Relaxed structures: Pm-3m ZrRu(110) on P63mc GaN(11-20)

6 cells of ZrRu(110) on 3 of GaN(11-20), with [1-11] along [1-100]; the film is strained by −2.2% and −2.5% in the plane and +2.1% along its normal. The learned potential PET-MAD placed the film on the substrate, for up to three pairs of terminations. DFT then relaxed up to 6 Å on each side of the interface, with the rest of the substrate held and the rest of the film rigid, and the same atoms of each slab alone.

The interface (72 Ga, 72 N, 30 Ru and 30 Zr atoms), relaxed in r2SCAN+rVV10:
204
Lattice="0 5.512 0 -15.5482 0 0 0 0 43.2" pbc="T T F"
N -12.298 0.934 7.076
N -7.115 0.934 7.076
N -1.933 0.934 7.076
N -14.89 4.575 7.077
N -9.708 4.575 7.077
N -4.525 4.575 7.077
Ga -10.491 0.725 7.305
Ga -5.309 0.725 7.305
Ga -0.126 0.725 7.305
Ga -13.083 4.783 7.303
Ga -7.901 4.783 7.303
Ga -2.718 4.783 7.303
Ga -12.957 1.857 8.625
Ga -7.774 1.857 8.625
Ga -2.591 1.857 8.625
Ga -10.367 3.653 8.624
Ga -5.184 3.653 8.624
Ga -0.002 3.653 8.624
N -14.906 1.835 8.663
N -9.723 1.835 8.663
N -4.54 1.835 8.663
N -12.315 3.675 8.663
N -7.133 3.675 8.663
N -1.95 3.675 8.663
N -12.325 0.927 10.253
Ga -10.371 0.911 10.28
N -7.143 0.927 10.253
Ga -5.188 0.911 10.28
N -1.96 0.927 10.253
Ga -0.005 0.911 10.28
N -14.917 4.583 10.252
Ga -12.962 4.6 10.28
N -9.734 4.583 10.252
Ga -7.779 4.6 10.28
N -4.551 4.583 10.252
Ga -2.597 4.6 10.28
N -14.909 1.837 11.847
Ga -12.957 1.837 11.847
N -9.727 1.837 11.847
Ga -7.774 1.837 11.847
N -4.544 1.837 11.847
Ga -2.592 1.837 11.847
N -12.318 3.675 11.847
Ga -10.366 3.675 11.847
N -7.135 3.675 11.847
Ga -5.183 3.675 11.847
N -1.953 3.675 11.847
Ga 0 3.675 11.847
N -12.318 0.919 13.439
Ga -10.366 0.919 13.439
N -7.135 0.919 13.439
Ga -5.183 0.919 13.439
N -1.953 0.919 13.439
Ga 0 0.919 13.439
N -14.909 4.593 13.439
Ga -12.957 4.593 13.439
N -9.727 4.593 13.439
Ga -7.774 4.593 13.439
N -4.544 4.593 13.439
Ga -2.592 4.593 13.439
N -14.909 1.837 15.03
Ga -12.957 1.837 15.03
N -9.727 1.837 15.03
Ga -7.774 1.837 15.03
N -4.544 1.837 15.03
Ga -2.592 1.837 15.03
N -12.318 3.675 15.03
Ga -10.366 3.675 15.03
N -7.135 3.675 15.03
Ga -5.183 3.675 15.03
N -1.953 3.675 15.03
Ga 0 3.675 15.03
N -12.318 0.919 16.621
Ga -10.366 0.919 16.621
N -7.135 0.919 16.621
Ga -5.183 0.919 16.621
N -1.953 0.919 16.621
Ga 0 0.919 16.621
N -14.909 4.593 16.621
Ga -12.957 4.593 16.621
N -9.727 4.593 16.621
Ga -7.774 4.593 16.621
N -4.544 4.593 16.621
Ga -2.592 4.593 16.621
N -14.909 1.837 18.212
Ga -12.957 1.837 18.212
N -9.727 1.837 18.212
Ga -7.774 1.837 18.212
N -4.544 1.837 18.212
Ga -2.592 1.837 18.212
N -12.318 3.675 18.212
Ga -10.366 3.675 18.212
N -7.135 3.675 18.212
Ga -5.183 3.675 18.212
N -1.953 3.675 18.212
Ga 0 3.675 18.212
N -12.308 0.934 19.791
Ga -10.36 0.933 19.792
N -7.118 0.901 19.795
Ga -5.167 0.906 19.831
N -1.974 0.909 19.802
Ga -0.022 0.922 19.785
N -14.915 4.608 19.782
Ga -12.969 4.619 19.781
N -9.703 4.623 19.762
Ga -7.753 4.577 19.824
N -4.554 4.567 19.833
Ga -2.599 4.58 19.805
N -14.918 1.865 21.334
Ga -12.978 1.896 21.339
N -9.698 1.902 21.348
Ga -10.354 3.724 21.327
Ga -7.754 1.796 21.38
Ga -2.596 1.81 21.42
N -7.118 3.628 21.435
Ga -5.169 3.632 21.436
N -12.301 3.718 21.367
N -1.974 3.65 21.375
Ga -0.023 3.685 21.367
N -4.555 1.782 21.484
N -9.667 4.732 22.834
Ga -15.538 0.954 22.943
N -12.286 0.99 22.904
Ga -10.376 1.042 22.931
N -14.881 4.654 22.889
Ga -12.967 4.689 22.918
N -7.134 0.819 22.971
N -1.943 0.857 22.967
Ga -2.564 4.53 23.015
Ga -5.185 0.858 23.115
Ga -7.747 4.486 23.072
N -4.552 4.515 23.078
N -14.771 1.921 24.377
N -1.828 3.557 24.449
Ga -10.399 3.983 24.39
Ga -8.023 1.621 24.455
Ga -12.844 1.974 24.462
N -9.863 2.059 24.535
Ga -15.371 3.792 24.536
N -12.287 3.886 24.555
Ga -2.402 1.68 24.668
Ga -5.209 3.566 24.655
N -4.589 1.625 24.843
N -7.208 3.436 24.757
Zr -12.179 5.132 26.424
Zr -4.166 0.077 26.5
Ru -9.422 0.619 26.507
Zr -14.793 1.604 26.469
Zr -1.696 3.713 26.549
Zr -6.611 1.712 26.696
Zr -9.249 3.38 26.668
Ru -6.698 4.568 26.671
Ru -12.046 2.404 26.815
Ru -4.155 2.83 26.841
Ru -14.667 4.452 26.921
Ru -1.736 0.896 26.963
Zr -10.722 1.571 28.937
Ru -10.683 4.35 28.935
Zr -8.113 5.339 28.949
Ru -13.278 0.694 29.049
Ru -5.518 0.788 29.012
Ru -8.105 2.555 28.99
Zr -13.299 3.436 28.987
Zr -5.504 3.584 29.003
Zr -2.925 1.728 29.078
Ru -0.345 2.595 29.117
Ru -2.95 4.482 29.084
Zr -0.325 5.349 29.067
Ru -9.408 0.749 31.358
Ru -1.634 0.749 31.358
Zr -14.591 1.668 31.358
Zr -6.817 1.668 31.358
Ru -12 2.586 31.358
Ru -4.226 2.586 31.358
Zr -9.408 3.505 31.358
Zr -1.634 3.505 31.358
Ru -14.591 4.424 31.358
Ru -6.817 4.424 31.358
Zr -12 5.342 31.358
Zr -4.226 5.342 31.358
Ru -13.296 0.749 33.718
Ru -5.522 0.749 33.718
Zr -10.701 1.668 33.742
Zr -2.927 1.668 33.742
Ru -8.113 2.587 33.718
Ru -0.339 2.587 33.718
Zr -13.292 3.506 33.742
Zr -5.518 3.506 33.742
Ru -10.704 4.424 33.718
Ru -2.93 4.424 33.718
Zr -8.11 5.343 33.742
Zr -0.336 5.343 33.742
Ru -9.407 0.746 35.851
Ru -1.633 0.746 35.851
Ru -11.999 2.584 35.851
Ru -4.225 2.584 35.851
Ru -14.59 4.421 35.851
Ru -6.816 4.421 35.851
Zr -14.588 1.67 36.133
Zr -6.813 1.67 36.133
Zr -9.405 3.508 36.133
Zr -1.631 3.508 36.133
Zr -11.996 5.345 36.133
Zr -4.222 5.345 36.133

The strained slab of Pm-3m ZrRu(110) alone (30 Ru and 30 Zr atoms), relaxed in r2SCAN+rVV10:
60
Lattice="0 5.512 0 -15.5482 0 0 0 0 23.04" pbc="T T F"
Zr -14.553 1.709 6.763
Zr -6.78 1.709 6.763
Zr -9.37 3.547 6.763
Zr -1.596 3.546 6.763
Zr -11.962 5.384 6.763
Zr -4.188 5.384 6.763
Ru -9.372 0.789 7.029
Ru -1.598 0.789 7.03
Ru -11.963 2.627 7.029
Ru -4.189 2.626 7.029
Ru -14.553 4.465 7.029
Ru -6.78 4.464 7.03
Ru -13.258 0.79 9.191
Ru -5.484 0.79 9.191
Zr -10.666 1.709 9.161
Zr -2.892 1.709 9.162
Ru -8.075 2.627 9.191
Ru -0.301 2.627 9.191
Zr -13.258 3.546 9.161
Zr -5.484 3.546 9.161
Ru -10.666 4.465 9.191
Ru -2.892 4.465 9.191
Zr -8.075 5.383 9.162
Zr -0.301 5.383 9.162
Ru -9.371 0.79 11.522
Ru -1.597 0.79 11.522
Zr -14.553 1.708 11.522
Zr -6.779 1.708 11.522
Ru -11.962 2.627 11.522
Ru -4.188 2.627 11.522
Zr -9.371 3.546 11.522
Zr -1.597 3.546 11.522
Ru -14.553 4.464 11.522
Ru -6.779 4.464 11.522
Zr -11.962 5.383 11.522
Zr -4.188 5.383 11.522
Ru -13.258 0.79 13.882
Ru -5.484 0.79 13.882
Zr -10.663 1.709 13.907
Zr -2.889 1.709 13.907
Ru -8.075 2.627 13.882
Ru -0.301 2.627 13.882
Zr -13.255 3.546 13.907
Zr -5.481 3.546 13.907
Ru -10.667 4.465 13.882
Ru -2.893 4.465 13.882
Zr -8.072 5.384 13.907
Zr -0.298 5.384 13.907
Ru -9.37 0.787 16.015
Ru -1.596 0.787 16.015
Ru -11.961 2.624 16.015
Ru -4.187 2.624 16.015
Ru -14.553 4.462 16.015
Ru -6.778 4.462 16.015
Zr -14.55 1.711 16.297
Zr -6.776 1.711 16.297
Zr -9.367 3.548 16.297
Zr -1.593 3.548 16.297
Zr -11.959 5.386 16.297
Zr -4.184 5.386 16.297
